Relaxed point defects in Nb2O5 (C2/m)

Each is one defect in a periodic cell, named by the atoms that it adds and removes. Nearby atoms may have rearranged, and its site needn't be the most stable one. Unless it was free, the lattice is the bulk crystal's, which may come from another functional.

One interstitial Cl atom (ClNb48O120, charge -1), loosely relaxed in r2SCAN:
169
Lattice="0 11.3991 0 -14.3761 5.6996 0.0047 4.2024 5.6996 14.4938" pbc="T T T"
O -3.072 1.903 0.804
O -1.014 3.792 0.836
O -3.064 5.699 0.803
O -1.014 7.607 0.836
O -3.073 9.496 0.806
O -1.032 11.399 0.816
O -7.179 5.699 0.879
O -7.019 9.523 0.857
O -7.02 13.274 0.857
O -11.478 5.698 0.984
O -11.399 9.505 1.038
O -11.399 13.291 1.039
O -9.031 7.932 1.084
O -9.031 14.866 1.082
O -9.038 11.399 1.157
O -5.021 3.813 1.336
O -13.09 7.591 1.311
O -5.022 7.584 1.334
O -13.113 11.398 1.313
O -13.089 15.205 1.312
Nb -6.98 3.783 1.417
Nb -3.109 3.8 1.436
Nb -6.981 7.615 1.416
Nb -3.11 7.6 1.435
Nb -10.827 11.398 1.435
Nb -6.958 11.398 1.436
O -4.994 11.4 1.372
Nb -3.102 11.4 1.445
Nb -10.752 7.541 1.517
Nb -13.61 9.488 1.491
Nb -13.61 13.308 1.491
Nb -10.751 15.253 1.517
Nb -13.632 17.098 1.471
Cl -9.451 5.699 2.802
O -2.795 3.796 3.179
O -7.169 7.648 3.195
O -2.797 7.604 3.179
O -7.192 11.4 3.214
O -2.767 11.402 3.186
O -7.17 15.154 3.195
O 0.566 3.799 3.274
O 0.567 7.599 3.274
O -11.11 7.953 3.269
O -10.957 11.396 3.257
O 0.578 11.399 3.261
O -11.104 14.84 3.27
O -5.096 7.6 4.937
O -5.091 11.408 4.92
O -5.096 15.202 4.935
O -7.228 5.705 5.146
O -3.04 5.702 5.082
O -3.035 9.501 5.086
O -3.029 13.302 5.09
O -11.446 17.098 5.096
O 1.169 5.7 5.165
O -7.212 9.503 5.202
O 1.166 9.496 5.184
O -7.218 13.308 5.2
O 1.162 13.303 5.186
Nb -10.882 7.609 5.286
O -9.084 7.615 5.338
Nb -6.961 7.615 5.332
O -11.448 9.521 5.278
Nb -10.864 11.399 5.325
Nb -6.959 11.418 5.331
O -11.446 13.276 5.279
Nb -10.881 15.19 5.286
O -9.083 15.192 5.341
Nb -6.962 15.22 5.334
Nb 0.646 3.807 5.394
Nb -3.221 7.603 5.362
Nb 0.647 7.596 5.394
O -9.064 11.401 5.38
Nb -3.225 11.403 5.357
Nb 0.646 11.4 5.384
Nb -3.223 15.203 5.362
O -1.158 3.812 5.494
O -1.157 7.594 5.491
O -1.154 11.398 5.487
O -11.16 11.396 7.244
O -3.42 11.398 7.248
O -11.164 15.219 7.204
O -11.162 18.974 7.204
O 0.951 3.809 7.276
O -6.787 7.568 7.259
O -3.415 7.602 7.252
O 0.951 7.59 7.276
O -6.762 11.402 7.256
O 0.973 11.397 7.263
O -6.784 15.234 7.259
O -3.419 15.199 7.252
O -9.036 11.398 9.026
O -9.044 15.2 9
O -9.045 18.996 9.003
O -1.12 7.596 9.143
Nb -10.844 11.397 9.096
Nb -6.972 11.397 9.146
O -1.12 11.397 9.127
Nb -10.85 15.198 9.077
O -1.121 15.195 9.141
Nb -10.851 18.994 9.077
Nb -6.978 7.592 9.157
Nb -3.236 7.605 9.179
Nb 0.677 7.596 9.173
Nb -3.237 11.404 9.172
Nb 0.678 11.397 9.161
Nb -6.977 15.202 9.158
Nb -3.236 15.204 9.178
Nb 0.677 15.198 9.172
O 1.234 5.698 9.348
O -11.371 9.49 9.309
O -2.973 9.5 9.318
O 1.232 9.499 9.331
O -11.371 13.304 9.309
O -2.974 13.299 9.316
O 1.232 13.296 9.33
O -11.377 17.096 9.316
O -2.973 17.099 9.312
O -7.163 9.496 9.404
O -7.163 13.301 9.403
O -7.174 17.098 9.465
O -5.102 7.595 9.581
O -5.099 11.398 9.581
O -5.102 15.201 9.583
O 0.816 7.607 11.249
O -10.767 11.397 11.22
O 0.79 11.4 11.247
O -10.743 15.2 11.222
O 0.814 15.191 11.248
O -10.745 18.993 11.222
O -2.949 7.597 11.283
O -7.35 11.4 11.34
O -2.978 11.399 11.288
O -7.381 15.159 11.348
O -2.948 15.199 11.282
O -7.381 19.037 11.347
Nb 3.478 5.698 13.005
Nb 3.496 9.499 13.009
Nb 3.496 13.295 13.009
Nb 0.688 7.601 13.057
Nb -7.042 11.397 13.09
Nb -3.186 11.399 13.068
Nb 0.68 11.398 13.057
Nb -7.028 15.185 13.09
O -5.115 15.214 13.112
Nb -3.181 15.202 13.059
Nb 0.688 15.196 13.057
Nb -7.028 19.01 13.089
O -5.115 18.978 13.113
Nb -3.182 18.994 13.06
O 2.966 7.6 13.186
O -5.122 11.396 13.202
O 2.965 11.397 13.187
O 2.966 15.195 13.186
O -1.087 7.597 13.312
O -1.095 11.396 13.343
O -1.087 15.195 13.312
O 1.246 9.502 13.436
O 1.246 13.295 13.436
O 1.24 17.098 13.432
O -2.997 9.496 13.595
O -9.126 11.397 13.624
O -2.998 13.299 13.595
O -3.001 17.097 13.594
O -7.035 13.292 13.737
O -9.113 15.19 13.651
O -7.062 17.097 13.682
O -9.113 19.003 13.651
O -7.036 20.902 13.735

One interstitial Cl atom (ClNb48O120, charge +1), relaxed in r2SCAN:
169
Lattice="0 11.3991 0 -14.3761 5.6996 0.0047 4.2024 5.6996 14.4938" pbc="T T T"
O -3.08 1.902 0.794
O -1.046 3.799 0.833
O -3.024 5.701 0.785
O -1.041 7.612 0.827
O -3.079 9.511 0.804
O -1.047 11.405 0.85
O -7.113 5.7 0.892
O -7.16 9.508 0.861
O -7.161 13.29 0.859
O -11.399 5.702 1.063
O -11.4 9.502 1.059
O -9.056 11.403 1.134
O -11.4 13.302 1.061
O -5.02 3.742 1.24
O -9.05 7.595 1.184
O -9.049 15.21 1.179
O -13.12 7.601 1.297
O -5.019 7.661 1.252
O -13.119 11.403 1.31
O -5.023 11.406 1.329
O -13.117 15.205 1.3
Nb -6.96 3.785 1.409
Nb -10.833 7.601 1.436
Nb -6.958 7.612 1.413
Nb -10.829 11.401 1.434
Nb -6.969 11.397 1.419
Nb -10.833 15.203 1.437
Nb -3.108 3.786 1.468
Nb -3.104 7.613 1.451
Nb -13.649 9.501 1.475
Nb -3.113 11.407 1.463
Nb -13.645 13.306 1.476
Nb -13.649 17.103 1.488
O -2.713 3.526 3.189
O -10.99 7.606 3.244
O -7.122 7.609 3.199
O -2.708 7.813 3.178
O -10.925 11.399 3.245
O -7.189 11.39 3.192
O -2.836 11.424 3.219
O -10.98 15.199 3.245
O -7.114 15.173 3.196
O 0.576 3.793 3.26
Cl -4.514 5.668 3.317
O 0.574 7.614 3.26
O 0.577 11.405 3.272
O -3.463 5.682 4.585
O -5.063 11.442 4.907
O -7.045 5.673 5.129
O 1.26 5.703 5.14
O -5.043 7.766 5.065
O -7.207 9.496 5.147
O -7.281 13.269 5.144
O -5.029 14.951 5.061
O -11.455 17.102 5.15
O -11.436 9.49 5.162
O -2.897 9.497 5.237
O 1.14 9.476 5.188
O -11.411 13.305 5.167
O 1.116 13.32 5.196
Nb -10.862 7.589 5.318
O -9.059 7.551 5.336
Nb -6.945 7.563 5.324
Nb -10.856 11.394 5.326
Nb -6.972 11.357 5.326
O -2.817 13.282 5.347
Nb -6.93 15.124 5.321
Nb -10.854 15.209 5.319
O -9.055 15.26 5.345
Nb 0.656 3.831 5.383
O -1.162 4.145 5.397
O -1.16 7.278 5.406
Nb 0.66 7.568 5.383
Nb -3.148 7.685 5.373
O -9.054 11.363 5.394
Nb -3.251 11.392 5.427
Nb 0.641 11.392 5.4
Nb -3.132 15.088 5.394
O -1.156 11.355 5.484
O -3.279 7.397 7.221
O -6.849 7.575 7.243
O -11.166 11.4 7.219
O -6.732 11.39 7.24
O -11.16 15.213 7.216
O -6.828 15.179 7.242
O -3.293 15.439 7.225
O -11.159 18.997 7.213
O 0.914 3.814 7.254
O 0.924 7.6 7.253
O -3.517 11.352 7.263
O 0.956 11.404 7.277
O -9.031 11.405 8.992
O -9.048 15.2 9.017
O -9.051 18.992 9.022
Nb -6.99 7.565 9.14
Nb -10.835 11.401 9.099
Nb -6.967 11.368 9.134
O -3.001 13.305 9.128
Nb -10.853 15.204 9.096
Nb -6.992 15.168 9.135
Nb -10.853 18.997 9.099
Nb -3.22 7.581 9.187
O -1.105 7.607 9.174
Nb 0.687 7.6 9.183
O -2.976 9.49 9.194
Nb -3.248 11.397 9.221
O -1.131 11.405 9.154
Nb 0.667 11.402 9.182
Nb -3.229 15.218 9.193
O -1.11 15.18 9.181
Nb 0.682 15.201 9.185
O 1.242 5.702 9.327
O -11.37 9.504 9.295
O 1.236 9.503 9.333
O -11.371 13.301 9.295
O 1.237 13.304 9.331
O -11.378 17.102 9.319
O -7.16 9.49 9.398
O -7.15 13.285 9.41
O -7.162 17.086 9.429
O -2.928 17.099 9.431
O -5.093 7.592 9.493
O -5.095 15.212 9.51
O -5.104 11.391 9.628
O -10.742 11.403 11.219
O -10.755 15.188 11.219
O -10.758 19.021 11.219
O 0.822 7.598 11.252
O -3.012 7.677 11.272
O -7.394 11.39 11.317
O -2.96 11.42 11.28
O 0.797 11.409 11.258
O -3.006 15.095 11.271
O -7.373 15.183 11.315
O 0.82 15.211 11.255
O -7.365 19.006 11.313
Nb 3.479 5.704 13.006
Nb 3.475 9.501 13.003
Nb 3.477 13.307 13.004
Nb 0.664 7.602 13.06
Nb -7.057 11.399 13.053
O -5.136 11.401 13.137
Nb -3.198 11.402 13.069
Nb 0.671 11.404 13.072
Nb -7.06 15.198 13.057
Nb -3.209 15.191 13.056
Nb 0.664 15.207 13.064
Nb -7.057 19 13.057
Nb -3.208 19.004 13.056
O 2.958 7.6 13.193
O 2.969 11.405 13.169
O -5.145 15.198 13.161
O 2.956 15.208 13.195
O -5.146 19.001 13.167
O -1.12 7.6 13.303
O -1.109 11.401 13.334
O -1.119 15.203 13.306
O 1.243 9.5 13.426
O 1.241 13.308 13.435
O 1.234 17.104 13.435
O -3.032 9.507 13.605
O -3.031 13.295 13.617
O -3.026 17.097 13.557
O -9.127 11.402 13.66
O -7.076 13.298 13.691
O -9.127 15.198 13.656
O -7.087 17.1 13.682
O -9.125 19.007 13.653
O -7.075 20.902 13.692
